Relaxed structures: Pm-3m YB6(111) on P-3m1 HfTe2(0001)

4 cells of YB6(111) on 9 of HfTe2(0001), with [01-1] along [11-20]; the film is strained by +2.9% and +2.9% in the plane and −2.7% along its normal. The learned potential PET-MAD placed the film on the substrate, for up to three pairs of terminations. DFT then relaxed up to 6 Å on each side of the interface, with the rest of the substrate held and the rest of the film rigid, and the same atoms of each slab alone.

The interface (120 B, 18 Hf, 36 Te and 20 Y atoms), relaxed in r2SCAN+rVV10:
194
Lattice="11.8922 0 0 -5.9461 10.2989 0 0 0 35.84" pbc="T T F"
Te 1.979 1.141 6.515
Te 5.943 1.141 6.515
Te 9.907 1.141 6.515
Te -0.003 4.574 6.515
Te 3.961 4.574 6.515
Te 7.925 4.574 6.515
Te -1.985 8.008 6.515
Te 1.979 8.008 6.515
Te 5.943 8.008 6.515
Hf 1.978 3.424 8.269
Hf 5.942 3.424 8.269
Hf 9.906 3.424 8.269
Hf -0.004 6.857 8.269
Hf 3.96 6.857 8.269
Hf 7.924 6.857 8.269
Hf -1.986 10.29 8.269
Hf 1.978 10.29 8.269
Hf 5.942 10.29 8.269
Te -0.004 2.288 10.017
Te 3.96 2.288 10.017
Te 7.925 2.288 10.017
Te -1.986 5.721 10.017
Te 1.978 5.721 10.017
Te 5.942 5.721 10.017
Te -3.968 9.154 10.017
Te -0.004 9.154 10.017
Te 3.96 9.154 10.017
Te 5.92 1.079 13.228
Te 3.886 4.613 13.222
Te 7.959 4.61 13.228
Te 1.95 1.137 13.264
Te 9.898 1.135 13.262
Te -0.019 4.62 13.348
Te 5.931 8.024 13.269
Te -1.966 7.986 13.367
Te 1.924 7.989 13.352
Hf 5.916 3.434 14.842
Hf 3.908 0.038 15.019
Hf 7.928 0.03 15.022
Hf 11.858 0.012 15.034
Hf 1.96 3.402 15.015
Hf 9.875 3.396 15.017
Hf 3.972 6.883 15.014
Hf 7.861 6.872 15.023
Hf -0.027 6.866 15.141
Te 3.994 2.336 16.691
Te 7.828 2.33 16.68
Te 5.913 5.648 16.694
Te -0.031 2.292 16.796
Te -2.079 5.684 16.845
Te 2.029 5.687 16.843
Te -4.016 9.169 16.805
Te -0.037 9.235 16.842
Te 3.937 9.167 16.8
B 3.784 2.068 19.622
B 8.139 2.272 19.615
B 5.804 5.94 19.625
B 2.939 0.682 19.71
B 8.931 0.833 19.722
B 2.146 2.083 19.721
B 9.749 2.226 19.697
B 5.051 7.378 19.702
B 6.65 7.35 19.724
B 0.019 5.916 19.776
B -0.848 7.271 19.776
B 0.756 7.348 19.771
Y -2.675 4.929 20.069
Y 2.884 5.494 20.061
Y -0.288 10.024 20.071
Y 6.039 10.036 20.076
B 5.051 2.882 20.299
B 6.796 2.949 20.29
B 5.873 4.438 20.306
B -0.833 2.904 20.377
B 0.901 2.885 20.395
B 0.051 4.404 20.384
B -3.908 7.998 20.398
B -2.174 7.996 20.378
B 2.049 8.14 20.369
B 3.774 8.135 20.364
B -3.023 9.503 20.381
B 2.924 9.653 20.397
B 5.924 2.392 21.743
B 0.001 2.385 21.821
B -0.863 3.906 21.834
B 0.887 3.911 21.832
B 5.025 3.915 21.75
B 6.795 3.926 21.75
B -3.014 7.502 21.822
B 2.927 7.588 21.821
B -3.885 9.029 21.835
B -2.144 9.025 21.833
B 2.046 9.102 21.82
B 3.81 9.09 21.824
Y 8.925 1.624 22.34
Y 2.905 1.837 22.334
Y 6.052 6.726 22.35
Y 0.006 6.769 22.413
B -0.009 0.984 22.69
B 5.909 1.002 22.665
B -2.1 4.595 22.7
B 2.082 4.627 22.702
B 3.84 4.629 22.669
B 8.015 4.586 22.676
B -2.986 6.113 22.691
B 2.954 6.168 22.69
B -5.09 9.748 22.704
B -0.926 9.749 22.704
B 0.83 9.77 22.693
B 5.04 9.754 22.703
B 0.865 0.479 24.115
B 5.037 0.494 24.098
B 6.797 0.496 24.101
B 10.995 0.479 24.11
B 2.971 4.112 24.118
B 8.895 4.087 24.116
B -2.112 5.62 24.117
B 2.083 5.636 24.116
B 3.85 5.637 24.102
B 8.016 5.608 24.105
B 5.924 9.25 24.127
B -0.025 9.259 24.124
Y -0.013 3.401 24.565
Y 5.933 3.401 24.565
Y -2.986 8.55 24.565
Y 2.96 8.55 24.565
B 2.078 1.171 24.993
B 3.835 1.167 24.992
B 8.024 1.171 24.993
B 9.781 1.167 24.992
B 2.96 2.694 24.984
B 8.907 2.694 24.984
B -0.895 6.32 24.993
B 0.862 6.316 24.992
B 5.051 6.32 24.993
B 6.808 6.316 24.992
B -0.013 7.844 24.984
B 5.934 7.844 24.984
B 2.955 0.651 26.417
B 8.901 0.651 26.417
B 2.065 2.2 26.39
B 3.851 2.199 26.39
B 8.011 2.2 26.39
B 9.797 2.199 26.39
B -0.018 5.8 26.417
B 5.928 5.8 26.417
B -0.908 7.349 26.39
B 0.878 7.349 26.39
B 5.038 7.349 26.39
B 6.824 7.349 26.39
Y -0.014 0.253 26.767
Y 5.932 0.253 26.767
Y -2.988 5.402 26.767
Y 2.958 5.402 26.767
B -0.887 2.89 27.284
B 0.859 2.891 27.283
B 5.059 2.89 27.284
B 6.805 2.891 27.283
B -0.015 4.402 27.305
B 5.931 4.402 27.305
B -3.86 8.04 27.284
B -2.114 8.041 27.283
B 2.086 8.04 27.284
B 3.832 8.041 27.283
B -2.988 9.552 27.305
B 2.958 9.552 27.305
B -0.875 3.882 28.747
B 0.849 3.884 28.747
B 5.071 3.882 28.747
B 6.795 3.884 28.747
B -3.848 9.032 28.747
B -2.124 9.033 28.747
B 2.098 9.032 28.747
B 3.822 9.033 28.747
B -0.016 2.371 28.765
B 5.93 2.371 28.765
B -2.989 7.521 28.765
B 2.957 7.521 28.765
Y 2.951 1.936 28.863
Y 8.897 1.936 28.863
Y -0.022 7.086 28.863
Y 5.924 7.086 28.863
B -0.013 0.872 29.407
B 5.933 0.872 29.407
B -2.181 4.62 29.381
B 2.157 4.614 29.38
B 3.765 4.62 29.381
B 8.103 4.614 29.38
B -2.987 6.022 29.407
B 2.96 6.022 29.407
B -5.154 9.77 29.381
B -0.816 9.764 29.38
B 0.792 9.77 29.381
B 5.13 9.764 29.38

The strained slab of Pm-3m YB6(111) alone (120 B and 20 Y atoms), relaxed in r2SCAN+rVV10:
140
Lattice="11.8922 0 0 -5.9461 10.2989 0 0 0 23.04" pbc="T T F"
B 2.942 0.685 6.624
B 8.756 0.8 6.637
B 2.091 2.049 6.63
B 8.008 2.223 6.618
B -0.031 5.834 6.624
B 5.782 5.95 6.637
B -0.882 7.198 6.63
B 5.035 7.373 6.619
B 3.725 2.103 6.658
B 9.623 2.19 6.658
B 0.752 7.252 6.658
B 6.65 7.338 6.658
Y 5.956 0.274 7.148
Y 2.988 5.423 7.148
Y -2.744 4.994 7.152
Y -5.726 10.137 7.153
B 0.828 2.837 7.304
B -0.927 2.851 7.328
B 4.976 2.926 7.325
B 6.72 2.976 7.283
B -0.013 4.348 7.297
B 5.838 4.463 7.313
B -3.9 8 7.327
B -2.145 7.987 7.304
B 2.003 8.075 7.325
B 3.747 8.126 7.284
B -2.986 9.497 7.297
B 2.864 9.612 7.313
B 0.861 3.887 8.743
B 6.772 3.945 8.74
B -2.112 9.037 8.743
B 3.799 9.095 8.74
B -0.027 2.355 8.758
B 5.893 2.432 8.767
B -0.892 3.885 8.774
B 5.001 3.944 8.762
B -2.999 7.505 8.758
B 2.92 7.581 8.767
B -3.865 9.035 8.773
B 2.029 9.093 8.761
Y 8.967 1.591 9.327
Y 2.902 1.709 9.329
Y 5.993 6.734 9.327
Y -0.063 6.853 9.329
B 2.051 4.615 9.645
B 8.006 4.596 9.644
B 5.033 9.745 9.644
B -0.922 9.765 9.645
B -0.013 0.974 9.654
B 5.908 1.026 9.663
B -2.105 4.59 9.668
B 3.811 4.637 9.658
B -2.986 6.124 9.654
B 2.935 6.175 9.663
B -5.078 9.739 9.668
B 0.838 9.787 9.658
B 0.851 0.473 11.081
B 5.021 0.481 11.069
B 6.787 0.492 11.078
B 10.98 0.468 11.069
B 2.934 4.109 11.078
B 8.882 4.091 11.081
B -2.122 5.623 11.081
B 2.049 5.631 11.069
B 3.814 5.642 11.079
B 8.007 5.617 11.069
B 5.909 9.24 11.081
B -0.038 9.258 11.078
Y -0.029 3.4 11.524
Y 5.917 3.4 11.524
Y -3.002 8.549 11.524
Y 2.944 8.549 11.524
B 2.945 2.693 11.943
B 8.891 2.693 11.943
B -0.028 7.843 11.943
B 5.918 7.843 11.943
B 2.063 1.17 11.952
B 3.82 1.165 11.951
B 8.009 1.17 11.952
B 9.766 1.165 11.951
B -0.91 6.319 11.952
B 0.847 6.315 11.951
B 5.036 6.319 11.952
B 6.793 6.315 11.951
B 2.05 2.199 13.349
B 3.836 2.198 13.349
B 7.996 2.199 13.349
B 9.782 2.198 13.349
B -0.923 7.348 13.349
B 0.863 7.348 13.349
B 5.023 7.348 13.349
B 6.809 7.348 13.349
B 2.94 0.65 13.376
B 8.886 0.65 13.376
B -0.033 5.799 13.376
B 5.913 5.799 13.376
Y -0.03 0.251 13.726
Y 5.916 0.251 13.726
Y -3.003 5.401 13.726
Y 2.943 5.401 13.726
B -0.902 2.889 14.243
B 0.844 2.89 14.242
B 5.044 2.889 14.243
B 6.79 2.89 14.242
B -3.875 8.039 14.243
B -2.129 8.04 14.242
B 2.071 8.039 14.243
B 3.817 8.04 14.242
B -0.03 4.401 14.264
B 5.916 4.401 14.264
B -3.003 9.551 14.264
B 2.943 9.551 14.264
B -0.032 2.37 15.724
B 5.915 2.37 15.724
B -0.89 3.881 15.706
B 0.834 3.883 15.706
B 5.056 3.881 15.706
B 6.78 3.883 15.706
B -3.005 7.52 15.724
B 2.941 7.52 15.724
B -3.863 9.031 15.706
B -2.139 9.032 15.706
B 2.083 9.031 15.706
B 3.807 9.032 15.706
Y 2.935 1.935 15.822
Y 8.881 1.935 15.822
Y -0.038 7.085 15.822
Y 5.908 7.085 15.822
B -2.196 4.619 16.34
B 2.142 4.613 16.339
B 3.75 4.619 16.34
B 8.088 4.613 16.339
B -5.169 9.769 16.34
B -0.831 9.763 16.339
B 0.777 9.769 16.34
B 5.115 9.763 16.339
B -0.029 0.871 16.366
B 5.917 0.871 16.366
B -3.002 6.021 16.366
B 2.944 6.021 16.366
